Relaxed structures: I-43m Pd16S7(110) on Fm-3m Co(100)

1 cell of Pd16S7(110) on 9 of Co(100), with [1-11] along [011]; the film is strained by +1.6% and −4.2% in the plane and +1.7% along its normal. The learned potential PET-MAD placed the film on the substrate, for up to three pairs of terminations. DFT then relaxed up to 6 Å on each side of the interface, with the rest of the substrate held and the rest of the film rigid, and the same atoms of each slab alone.

The interface (63 Co, 32 Pd and 14 S atoms), relaxed in r2SCAN+rVV10:
109
Lattice="-7.4294 0 0 -2.4765 -7.4294 0 0 0 38.4" pbc="T T F"
Co -7.429 -4.953 7.484
Co -4.953 -4.953 7.484
Co -2.477 -4.953 7.484
Co -7.429 -2.477 7.484
Co -4.953 -2.477 7.484
Co -2.477 -2.477 7.484
Co -4.953 0 7.484
Co -2.477 0 7.484
Co 0 0 7.484
Co -8.668 -6.191 9.235
Co -6.191 -6.191 9.235
Co -3.715 -6.191 9.235
Co -6.191 -3.715 9.235
Co -3.715 -3.715 9.235
Co -1.238 -3.715 9.235
Co -6.191 -1.238 9.235
Co -3.715 -1.238 9.235
Co -1.238 -1.238 9.235
Co -7.429 -4.953 10.986
Co -4.953 -4.953 10.986
Co -2.477 -4.953 10.986
Co -7.429 -2.477 10.986
Co -4.953 -2.477 10.986
Co -2.477 -2.477 10.986
Co -4.953 0 10.986
Co -2.477 0 10.986
Co 0 0 10.986
Co -8.668 -6.191 12.737
Co -6.191 -6.191 12.737
Co -3.715 -6.191 12.737
Co -6.191 -3.715 12.737
Co -3.715 -3.715 12.737
Co -1.238 -3.715 12.737
Co -6.191 -1.238 12.737
Co -3.715 -1.238 12.737
Co -1.238 -1.238 12.737
Co -7.429 -4.954 14.49
Co -4.96 -4.952 14.486
Co -2.482 -4.96 14.488
Co -7.429 -2.483 14.5
Co -4.962 -2.476 14.499
Co -2.483 -2.485 14.492
Co -4.961 -0.006 14.488
Co -2.486 -0.001 14.48
Co 0 -0.001 14.488
Co -8.663 -6.209 16.235
Co -6.188 -6.2 16.226
Co -3.74 -6.199 16.236
Co -8.672 -3.736 16.236
Co -3.728 -1.227 16.248
Co -1.249 -1.22 16.22
Co -6.187 -3.727 16.285
Co -3.741 -3.738 16.251
Co -6.203 -1.238 16.274
Co -2.541 -7.398 17.941
Co -7.489 -2.469 17.947
Co -2.486 -2.494 17.857
Co -7.416 -7.417 17.959
Co -4.911 -5.01 17.993
Co -2.468 -5.002 17.95
Co -7.481 -4.946 17.956
Co -4.949 -2.439 17.991
Co -2.476 -0.088 18.023
S -6.174 -6.085 19.67
Pd -6.351 -3.705 19.83
Pd -3.513 -3.649 19.801
Pd -6.314 -1 19.836
Pd -1.411 -1.739 20.024
Pd -3.908 -6.337 20.309
Pd -3.827 -0.766 20.653
S -9.209 -6.512 21.056
Pd -8.822 -4.312 21.448
S -4.454 -2.747 21.651
Pd -6.624 -2.404 22.142
Pd -6.36 -5.339 22.175
S -1.391 -2.167 22.361
Pd -8.007 -7.419 22.784
Pd -3.794 -4.552 22.85
Pd -2.287 -0.034 22.813
Pd -8.832 -5.36 24.418
S -6.659 -4.772 24.369
Pd -2.322 -2.748 24.438
S -4.152 -0.949 24.371
S -3.523 -6.183 24.475
Pd -5.44 -2.864 24.47
Pd -7.547 -0.971 24.453
Pd -2.405 -0.176 25.912
Pd -3.876 -4.429 26.008
Pd -5.483 -0.147 26.007
S -1.086 -2.22 26.461
Pd -6.347 -5.376 26.577
Pd -8.829 -4.454 27.102
Pd -6.351 -2.591 27.093
S -9.165 -6.662 27.671
S -4.185 -2.897 27.658
Pd -3.906 -6.292 28.126
Pd -3.866 -0.679 28.136
Pd -1.422 -1.591 28.735
S -6.05 -5.891 28.819
Pd -7.4 -3.82 29.339
Pd -2.935 -3.817 29.321
Pd -6.349 -0.833 29.306
Pd -7.402 -6.408 30.631
Pd -5.09 -4.695 30.585
Pd -3.061 -6.474 30.724
Pd -3.959 -1.572 30.704
S -6.044 -2.543 30.862
S -1.803 -0.944 30.902
S -1.577 -4.721 30.951

The strained slab of I-43m Pd16S7(110) alone (32 Pd and 14 S atoms), relaxed in r2SCAN+rVV10:
46
Lattice="-7.4294 0 0 -2.4765 -7.4294 0 0 0 25.6" pbc="T T F"
Pd -7.409 -3.847 7.195
S -6.357 -5.859 7.331
Pd -2.733 -4.472 7.255
Pd -6.849 -1.019 7.337
Pd -4.204 -0.612 7.932
Pd -4.247 -6.473 8.022
Pd -1.84 -1.935 8.055
S -4.136 -2.899 8.188
S -9.457 -6.497 8.397
Pd -6.181 -2.663 9.296
Pd -8.774 -4.44 9.538
Pd -6.343 -5.489 9.653
Pd -3.955 -4.365 10.069
S -0.893 -2.268 10.085
Pd -5.678 -0.022 10.142
Pd -2.429 -0.313 10.33
S -4.269 -0.996 11.742
S -3.679 -6.014 11.767
S -6.722 -4.835 11.836
Pd -2.446 -2.761 11.82
Pd -5.541 -2.879 11.891
Pd -7.579 -0.987 11.899
Pd -8.906 -5.438 11.965
Pd -2.443 -0.164 13.35
Pd -3.914 -4.416 13.447
Pd -5.521 -0.135 13.446
S -1.123 -2.207 13.899
Pd -6.385 -5.364 14.015
Pd -8.866 -4.441 14.54
Pd -6.388 -2.578 14.531
S -9.202 -6.649 15.109
S -4.222 -2.885 15.096
Pd -3.944 -6.279 15.565
Pd -3.903 -0.667 15.575
Pd -1.459 -1.578 16.173
S -6.087 -5.879 16.258
Pd -6.386 -0.82 16.744
Pd -7.437 -3.807 16.777
Pd -2.972 -3.804 16.759
Pd -5.127 -4.683 18.023
Pd -7.439 -6.396 18.069
Pd -3.996 -1.559 18.142
Pd -3.098 -6.462 18.163
S -6.081 -2.53 18.301
S -1.841 -0.931 18.34
S -1.615 -4.708 18.39

The interface (63 Co, 32 Pd and 14 S atoms), relaxed in r2SCAN+rVV10:
109
Lattice="-7.4294 0 0 -2.4765 -7.4294 0 0 0 38.4" pbc="T T F"
Co -7.429 -4.953 7.484
Co -4.953 -4.953 7.484
Co -2.477 -4.953 7.484
Co -7.429 -2.477 7.484
Co -4.953 -2.477 7.484
Co -2.477 -2.477 7.484
Co -4.953 0 7.484
Co -2.477 0 7.484
Co 0 0 7.484
Co -8.668 -6.191 9.235
Co -6.191 -6.191 9.235
Co -3.715 -6.191 9.235
Co -6.191 -3.715 9.235
Co -3.715 -3.715 9.235
Co -1.238 -3.715 9.235
Co -6.191 -1.238 9.235
Co -3.715 -1.238 9.235
Co -1.238 -1.238 9.235
Co -7.429 -4.953 10.986
Co -4.953 -4.953 10.986
Co -2.477 -4.953 10.986
Co -7.429 -2.477 10.986
Co -4.953 -2.477 10.986
Co -2.477 -2.477 10.986
Co -4.953 0 10.986
Co -2.477 0 10.986
Co 0 0 10.986
Co -8.668 -6.191 12.737
Co -6.191 -6.191 12.737
Co -3.715 -6.191 12.737
Co -6.191 -3.715 12.737
Co -3.715 -3.715 12.737
Co -1.238 -3.715 12.737
Co -6.191 -1.238 12.737
Co -3.715 -1.238 12.737
Co -1.238 -1.238 12.737
Co -4.969 -7.423 14.491
Co -2.482 -7.422 14.49
Co -7.442 -4.946 14.488
Co -4.975 -4.942 14.487
Co -2.486 -4.941 14.487
Co -7.439 -2.467 14.485
Co -4.955 -2.47 14.488
Co -2.486 -2.463 14.484
Co -4.972 -0.003 14.49
Co -8.695 -6.153 16.237
Co -6.238 -6.215 16.235
Co -3.749 -6.178 16.223
Co -6.228 -3.694 16.234
Co -3.722 -3.704 16.221
Co -1.248 -3.665 16.24
Co -6.206 -1.257 16.235
Co -1.253 -1.222 16.219
Co -3.718 -1.223 16.285
Co -2.482 -7.379 17.824
Co -5.051 -4.991 17.825
Co -7.508 -4.894 17.915
Co -2.475 -2.467 17.914
Co -2.585 -4.869 18.007
Co -4.934 -2.534 17.961
Co -4.975 -0.01 17.959
Co -4.937 -7.351 18.051
Co -7.379 -2.363 18.12
S -1.315 -1.079 19.666
S -8.683 -4.665 19.849
Pd -6.549 -6.078 19.924
S -5.831 -2.118 19.956
Pd -3.592 -1.418 19.964
Pd -2.808 -6.391 20.067
Pd -4.497 -4.205 20.058
Pd -5.829 -0.283 21.427
Pd -6.853 -3.571 21.453
Pd -2.4 -3.472 21.505
S -5.484 -5.506 21.987
Pd -0.883 -1.228 22.035
Pd -3.341 -0.306 22.593
Pd -3.35 -5.873 22.683
S -8.614 -6.199 23.131
S -3.677 -2.501 23.111
Pd -5.851 -2.149 23.634
Pd -8.304 -3.989 23.701
Pd -5.825 -4.955 24.206
S -8.006 -1.742 24.291
Pd -7.425 -7.159 24.78
Pd -3.343 -4.015 24.786
Pd -4.341 -7.189 24.874
Pd -8.331 -5.04 26.281
Pd -6.971 -0.62 26.32
S -3.094 -5.638 26.449
S -6.149 -4.448 26.389
Pd -4.966 -2.498 26.366
Pd -1.858 -2.418 26.399
S -3.688 -0.614 26.473
Pd -4.387 -7.383 27.88
Pd -7.579 -7.057 28.058
Pd -3.352 -3.975 28.157
S -7.767 -1.842 28.174
Pd -5.728 -5.106 28.555
Pd -8.166 -4.04 28.736
Pd -5.63 -2.238 28.954
S -8.818 -6.096 29.849
S -3.558 -2.51 30.033
Pd -3.621 -6.175 30.167
Pd -1.286 -1.584 30.233
Pd -3.661 -0.222 30.319
S -5.705 -5.457 30.863
Pd -6.311 -0.617 30.925
Pd -2.158 -4.104 30.988
Pd -6.837 -3.464 31.028

The strained slab of I-43m Pd16S7(110) alone (32 Pd and 14 S atoms), relaxed in r2SCAN+rVV10:
46
Lattice="-7.4294 0 0 -2.4765 -7.4294 0 0 0 25.6" pbc="T T F"
S -8.514 -4.23 7.171
S -5.578 -2.082 7.248
S -1.399 -0.362 7.227
Pd -2.56 -5.97 7.411
Pd -3.514 -1.106 7.42
Pd -6.949 -5.898 7.549
Pd -4.646 -4.201 7.56
Pd -2.462 -3.358 8.818
Pd -6.951 -3.321 8.784
Pd -5.887 -0.395 8.836
S -5.588 -5.397 9.332
Pd -0.989 -1.075 9.392
Pd -3.43 -5.817 9.997
Pd -3.41 -0.214 9.989
S -8.705 -6.218 10.484
S -3.717 -2.442 10.491
Pd -8.389 -3.992 11.028
Pd -5.882 -2.112 11.055
Pd -5.901 -4.879 11.552
S -0.645 -1.743 11.627
Pd -7.487 -7.11 12.148
Pd -4.403 -7.14 12.242
Pd -3.404 -3.966 12.154
Pd -8.393 -4.991 13.649
Pd -5.028 -2.45 13.734
Pd -7.033 -0.571 13.688
S -3.156 -5.59 13.816
S -6.21 -4.4 13.756
Pd -1.92 -2.369 13.767
S -3.749 -0.566 13.841
Pd -4.448 -7.335 15.248
Pd -7.641 -7.009 15.426
Pd -3.414 -3.927 15.525
S -7.829 -1.793 15.542
Pd -5.789 -5.057 15.922
Pd -8.228 -3.991 16.104
Pd -5.691 -2.189 16.322
S -8.88 -6.047 17.217
S -3.619 -2.461 17.401
Pd -3.683 -6.127 17.535
Pd -1.348 -1.536 17.601
Pd -3.723 -0.174 17.687
S -5.766 -5.409 18.231
Pd -6.373 -0.569 18.293
Pd -2.219 -4.056 18.356
Pd -6.899 -3.416 18.396
